Relaxed surfaces of MgSeO7H6 (P213)

Miller indices refer to the conventional cell with roughly a = 8.2 Å. A slab's termination, or an adsorbate's site, needn't be the most stable one. Unless it was free, the lattice is the bulk crystal's, which may come from another functional.

A (100) slab (48 H, 8 Mg, 56 O and 8 Se atoms), relaxed in r2SCAN:
120
Lattice="8.328 0 0 0 8.328 0 0 0 32.0088" pbc="T T F"
O 2.554 0.847 7.193
H 0.92 0.567 7.445
H 7.801 1.146 7.539
O 0.021 0.413 7.835
H 3.432 4.884 7.907
Se 3.368 0.764 8.592
H 3.966 6.096 8.737
O 4.385 7.795 8.66
O 3.773 5.129 8.771
O 4.27 2.119 8.86
H 7.952 5.901 9.511
H 5.795 8.158 9.5
O 6.624 4.324 9.57
O 0.385 6.491 9.647
Mg 0.206 0.209 9.878
O 2.29 0.601 9.874
O 0.007 2.26 10.064
Mg 4.518 3.741 10.067
O 6.463 0.069 10.193
H 0.945 6.071 10.322
H 6.162 0.932 10.544
H 2.253 2.437 10.688
Se 7.293 3.341 10.703
O 2.797 3.16 11.042
H 3.422 0.14 11.274
O 5.944 2.588 11.342
O 4.614 5.256 11.487
H 4.899 8.005 11.484
H 2.248 3.673 11.649
O 8.124 4.212 11.815
H 3.813 5.738 11.762
O 2.025 6.252 11.912
O 4.118 0.009 11.951
O 0.409 0.113 11.961
H 5.143 5.129 12.29
Se 1.148 7.259 12.845
H 0.235 1.621 13.089
H 4.834 2.367 13.085
O 8.308 6.421 13.671
H 6.82 7.598 13.654
H 6.681 0.811 13.794
O 8.233 2.148 13.845
Mg 8.202 4.326 13.834
O 6.182 8.309 13.848
O 4.366 2.056 13.878
O 1.97 4.162 13.95
O 6.169 4.552 13.962
H 2.592 4.906 14.016
O 2.034 8.048 13.996
Mg 4.098 8.312 14.017
O 4.193 6.262 14.24
H 2.324 3.469 14.534
H 0.381 1.793 14.615
H 4.556 2.696 14.582
Se 5.29 5.377 15.093
H 0.808 8.048 15.511
H 7.652 7.671 15.757
O 2.087 2.113 15.938
O 8.282 4.068 15.919
O 4.425 4.251 15.932
O 3.903 0.087 16.077
O 6.241 6.277 16.071
O 0.046 8.232 16.09
H 0.676 3.507 16.252
H 7.52 3.884 16.498
Se 3.038 1.213 16.916
H 7.947 5.957 17.394
H 3.772 6.86 17.427
H 6.004 7.633 17.474
O 4.135 2.098 17.769
O 2.159 0.388 18.047
H 5.736 0.742 17.993
O 6.294 3.884 18.013
Mg 4.23 4.148 17.992
O 3.962 6.22 18.131
O 6.358 8.326 18.059
Mg 0.126 0.162 18.175
O 2.146 4.145 18.161
H 1.647 4.975 18.215
O 0.095 6.312 18.163
O 0.02 2.257 18.338
H 1.508 3.434 18.355
H 8.093 5.785 18.92
H 3.494 6.531 18.923
Se 7.18 3.095 19.164
H 3.185 0.965 19.719
O 7.919 4.277 20.048
O 6.303 2.088 20.097
O 4.21 4.173 20.058
O 0.204 0.048 20.194
H 4.515 1.574 20.247
H 6.08 7.837 20.36
O 3.714 1.092 20.522
H 3.429 3.841 20.525
H 4.906 4.304 20.735
O 2.384 6.752 20.667
O 5.531 7.324 20.967
H 6.075 6.601 21.321
Se 1.035 7.505 21.306
H 2.166 5.096 21.465
H 7.383 1.907 21.687
O 1.865 4.233 21.816
O 8.321 6.424 21.945
Mg 3.81 7.905 21.942
Mg 8.122 4.373 22.131
O 6.038 4.765 22.135
O 1.704 0.16 22.439
O 7.943 2.327 22.362
H 0.376 1.737 22.498
H 2.533 3.994 22.508
O 4.058 6.283 23.149
O 4.555 0.965 23.238
H 4.362 1.932 23.272
O 3.943 3.631 23.349
Se 4.96 4.928 23.417
H 4.896 0.72 24.102
O 8.307 4.577 24.174
H 0.527 5.31 24.47
H 7.408 4.731 24.564
O 5.774 5.011 24.816

A (100) slab (72 H, 12 Mg, 84 O and 12 Se atoms), relaxed in r2SCAN:
180
Lattice="8.328 0 0 0 8.328 0 0 0 40.3369" pbc="T T F"
O 2.532 0.812 7.198
H 0.897 0.526 7.45
H 7.776 1.099 7.542
O 8.326 0.37 7.841
H 3.414 4.854 7.909
Se 3.346 0.733 8.597
H 3.94 6.065 8.743
O 4.363 7.764 8.668
O 3.746 5.099 8.776
O 4.247 2.089 8.864
H 7.926 5.87 9.523
H 5.773 8.123 9.509
O 6.598 4.298 9.579
O 0.36 6.458 9.661
Mg 0.183 0.176 9.887
O 2.267 0.572 9.88
O 8.305 2.226 10.056
Mg 4.495 3.713 10.072
O 6.44 0.034 10.203
H 0.918 6.035 10.336
H 6.138 0.898 10.55
H 2.247 2.387 10.694
Se 7.271 3.309 10.705
O 2.779 3.119 11.05
H 3.392 0.101 11.275
O 5.922 2.557 11.346
O 4.588 5.226 11.496
H 4.866 7.957 11.487
H 2.218 3.628 11.649
O 8.114 4.175 11.813
H 3.783 5.698 11.778
O 2.006 6.222 11.926
O 0.39 0.083 11.973
O 4.088 8.298 11.952
H 5.123 5.091 12.295
Se 1.13 7.23 12.858
H 0.201 1.583 13.118
H 4.806 2.341 13.071
H 6.794 7.536 13.648
H 6.619 0.753 13.687
O 8.291 6.392 13.683
O 8.138 2.123 13.834
Mg 8.17 4.294 13.835
O 6.148 8.245 13.825
O 4.356 2.019 13.869
O 6.136 4.56 13.912
O 1.933 4.11 13.959
H 2.553 4.853 14.042
O 2.014 8.025 14.007
Mg 4.069 8.278 14.019
O 4.125 6.22 14.306
H 4.549 2.656 14.576
H 2.271 3.413 14.55
H 0.149 1.734 14.657
Se 5.277 5.339 15.09
H 0.788 8.065 15.511
H 7.619 7.742 15.739
O 8.223 4.008 15.905
O 4.486 4.17 15.945
O 2.079 2.155 15.996
O 6.23 6.257 16.046
O 3.899 0.126 16.076
O 0.015 8.31 16.055
H 0.651 3.524 16.277
H 7.496 3.898 16.542
Se 3.02 1.221 16.942
H 3.821 6.823 17.261
H 7.6 6.044 17.423
H 5.911 7.721 17.53
H 5.711 0.906 17.763
O 4.116 2.086 17.827
O 6.303 0.163 17.972
O 2.131 0.357 18.036
Mg 4.24 4.142 18.006
O 4.033 6.241 18.01
O 6.31 3.911 18.105
O 8.145 6.405 18.144
Mg 0.071 0.163 18.168
O 2.155 4.179 18.229
O 8.325 2.223 18.413
H 1.563 3.433 18.425
H 1.788 4.937 18.711
H 3.542 6.604 18.765
H 7.992 5.815 18.901
Se 7.192 3.097 19.241
H 3.348 0.418 19.655
H 4.858 0.666 19.868
O 8.016 4.237 20.106
O 4.237 4.369 20.093
O 2.066 6.321 20.144
O 0.312 0.073 20.231
O 4.091 0.205 20.243
O 6.262 2.157 20.193
H 3.47 4.83 20.469
H 4.98 4.582 20.682
Se 1.136 7.261 21.096
H 0.336 1.651 21.436
H 6.54 0.773 21.625
H 4.786 2.44 21.572
O 0.003 6.387 21.924
H 6.765 7.597 21.912
O 6.173 0.015 22.108
O 0.183 2.241 22.193
Mg 8.257 4.327 22.169
O 2.018 8.075 22.231
O 4.295 2.077 22.327
O 6.197 4.521 22.301
Mg 4.088 8.306 22.331
O 2.025 4.327 22.365
O 4.212 6.25 22.51
H 2.617 5.07 22.573
H 2.417 3.557 22.806
H 0.728 1.88 22.914
H 4.507 2.659 23.076
Se 5.308 5.385 23.394
H 0.832 8.062 23.795
H 7.678 7.688 24.06
O 2.098 2.093 24.291
O 8.313 4.146 24.282
O 4.429 4.29 24.261
O 6.249 6.32 24.341
O 3.842 0.006 24.392
O 0.105 8.172 24.432
H 0.709 3.578 24.597
H 7.54 3.901 24.825
Se 3.051 1.175 25.247
H 8.179 5.898 25.68
H 3.779 6.82 25.761
H 6.057 7.577 25.786
O 4.203 2.056 26.031
H 5.775 0.689 26.295
O 6.314 3.861 26.33
Mg 4.259 4.114 26.318
O 2.192 0.396 26.425
O 6.395 8.274 26.377
Mg 0.158 0.13 26.502
O 2.18 4.081 26.512
O 3.972 6.183 26.467
O 0.19 6.287 26.503
H 1.709 4.917 26.65
O 0.037 2.228 26.654
H 1.534 3.372 26.689
H 8.127 5.747 27.219
H 3.522 6.505 27.266
Se 7.198 3.066 27.479
H 3.205 0.927 28.042
O 6.322 2.058 28.411
O 4.24 4.134 28.384
O 7.938 4.247 28.364
O 0.214 0.011 28.524
H 4.545 1.534 28.559
H 6.11 7.792 28.688
O 3.74 1.062 28.841
H 3.462 3.793 28.85
O 2.406 6.721 28.991
H 4.936 4.265 29.062
O 5.549 7.283 29.287
H 6.081 6.551 29.643
Se 1.057 7.473 29.631
H 2.19 5.062 29.787
H 7.41 1.871 30.001
O 1.888 4.198 30.134
O 0.023 6.39 30.281
Mg 3.833 7.877 30.264
Mg 8.145 4.34 30.45
O 6.061 4.736 30.457
O 7.968 2.294 30.676
O 1.73 0.134 30.758
H 0.402 1.706 30.814
H 2.555 3.959 30.827
O 4.081 6.253 31.473
O 4.582 0.935 31.561
H 4.388 1.901 31.594
O 3.965 3.6 31.669
Se 4.982 4.897 31.739
H 4.914 0.69 32.428
O 0.002 4.534 32.496
H 0.552 5.263 32.794
H 7.431 4.69 32.887
O 5.796 4.976 33.139

A (110) slab (72 H, 12 Mg, 84 O and 12 Se atoms), relaxed in r2SCAN:
180
Lattice="8.328 0 0 0 11.7776 0 0 0 33.854" pbc="T T F"
H 0.682 5.327 7.27
H 7.814 10.428 7.638
O 0.211 4.826 7.943
H 1.016 10.395 7.888
O 0.213 10.908 8.047
H 0.824 4.1 8.187
O 4.409 7.308 8.524
O 8.189 7.85 8.726
H 0.702 8.317 8.983
H 7.471 8.342 9.139
O 1.803 2.926 9.221
H 5.644 6.416 9.204
O 2.293 8.848 9.317
O 2.103 6.203 9.382
Se 3.163 7.454 9.566
H 3.48 3.704 9.674
O 6.288 5.86 9.73
Mg 0.09 5.992 9.696
O 6.389 11.532 9.792
H 4.916 4.308 9.895
H 2.469 10.608 9.883
O 2.095 11.513 9.938
Mg 0.065 11.652 9.964
H 2.813 0.314 10.255
O 4.185 3.848 10.329
Se 1.011 2.937 10.65
H 5.974 5.937 10.65
O 8.224 1.705 10.714
O 0.155 4.312 10.863
O 4.354 1.094 10.976
O 3.756 7.377 11.108
O 0.086 10.025 11.11
O 4.494 10.259 11.14
Se 5.411 11.613 11.111
O 0.145 7.028 11.513
H 7.647 9.533 11.464
H 0.868 9.709 11.605
H 6.724 2.606 11.723
O 2.019 2.681 11.933
Mg 4.072 2.769 12.132
H 6.405 4.053 12.172
O 6.148 3.119 12.317
O 6.386 8.496 12.278
H 1.734 8.014 12.399
O 6.331 0.046 12.462
O 6.247 5.83 12.515
Mg 4.28 8.761 12.471
Se 7.255 7.123 12.611
O 2.113 8.858 12.7
H 7.777 1.131 13.149
H 3.011 4.991 13.115
H 4.528 5.234 13.08
H 0.91 1.617 13.24
O 3.857 4.539 13.202
H 7.42 10.65 13.357
H 1.827 8.959 13.631
O 0.152 1.346 13.787
H 3.937 11.143 13.774
O 3.808 1.562 13.906
H 7.454 3.898 13.92
O 4.289 10.255 13.928
O 7.926 7.326 14.095
O 4.243 7.472 14.101
O 8.04 10.384 14.063
O 8.228 4.347 14.282
H 7.813 9.468 14.283
H 5.992 0.306 14.441
H 0.553 3.646 14.454
H 4.962 7.014 14.574
H 3.591 7.699 14.785
H 4.222 10.103 14.888
O 6.356 0.429 15.334
Se 3.036 1.708 15.356
O 2.041 3.002 15.433
O 1.981 8.735 15.449
Mg 0.09 0.072 15.53
O 2.162 0.315 15.594
H 2.3 4.833 15.618
O 1.905 5.726 15.63
Mg 8.154 5.947 15.622
O 6.096 5.945 15.713
H 5.754 1.057 15.776
H 2.518 6.269 16.154
H 3.318 10.907 16.523
O 4.182 1.72 16.551
O 4.093 10.338 16.711
Se 1.022 8.849 16.764
O 0.148 10.232 16.788
H 0.645 3.763 16.924
O 8.267 7.595 16.867
H 4.809 10.959 16.93
O 4.103 7.127 16.987
O 8.257 4.384 17.143
O 4.312 4.49 17.066
Se 5.186 5.873 17.09
O 0.018 1.225 17.303
H 7.482 3.815 17.331
H 6.682 8.453 17.7
H 1.59 1.888 18.078
O 1.932 8.777 18.141
Mg 3.99 8.775 18.232
O 6.069 8.996 18.224
H 6.464 9.889 18.236
O 6.326 2.629 18.26
Mg 4.254 2.873 18.324
O 6.145 5.987 18.405
O 6.205 11.72 18.421
Se 7.2 1.237 18.498
O 2.192 2.515 18.52
H 0.058 4.619 18.966
H 7.755 7.023 19.069
H 0.798 7.708 19.28
H 1.828 2.638 19.413
H 4.717 11.076 19.4
H 3.649 5.253 19.571
O 4.064 10.375 19.572
O 3.876 4.338 19.791
O 0.079 7.25 19.753
O 3.762 7.396 19.759
O 7.972 1.382 19.948
O 0.125 4.467 19.926
H 3.29 10.824 19.934
O 4.316 1.599 20.067
H 8.101 3.579 20.08
H 5.991 5.763 20.223
H 3.256 4.072 20.497
H 5.074 1.327 20.614
H 3.613 1.814 20.705
H 7.175 9.731 20.739
O 8.021 10.183 20.652
H 0.364 9.488 20.774
O 6.277 5.864 21.154
Se 3.091 7.599 21.243
O 2.083 8.892 21.339
O 2.167 2.899 21.392
Mg 0.116 5.961 21.383
H 5.898 6.708 21.455
O 1.984 11.603 21.537
O 2.222 6.226 21.576
Mg 8.236 0.175 21.722
H 2.241 10.669 21.682
O 6.183 0.264 21.921
H 2.56 0.338 22.131
H 5.032 5.013 22.249
O 4.309 7.694 22.341
H 3.483 5.189 22.39
Se 1.247 3.109 22.743
O 0.33 4.463 22.714
O 4.25 4.697 22.744
O 7.92 7.345 22.746
O 0.19 1.851 22.878
O 4.319 10.41 22.991
O 4.06 1.239 23.14
Se 5.175 0.007 23.204
H 1.81 8.785 23.204
O 0.021 10.874 23.525
H 6.977 2.63 23.599
Mg 4.229 3.07 23.89
O 6.259 3.209 23.916
H 6.633 4.114 23.971
H 0.752 10.414 23.959
O 2.225 3.19 24.062
O 2.124 8.862 24.124
Mg 4.254 8.73 24.158
H 7.644 11.018 24.18
Se 7.327 7.268 24.288
O 6.457 5.874 24.537
O 6.267 8.519 24.472
O 5.967 0.018 24.633
H 1.48 8.306 24.65
H 3.307 6.38 24.715
H 4.866 6.405 24.871
O 4.025 6.872 25.128
O 0.245 7.414 25.33
H 4.988 10.622 25.667
O 4.377 3.814 25.807
O 4.375 9.896 25.911
H 5.18 4.327 25.966
H 3.65 4.294 26.216
H 4.846 9.395 26.584
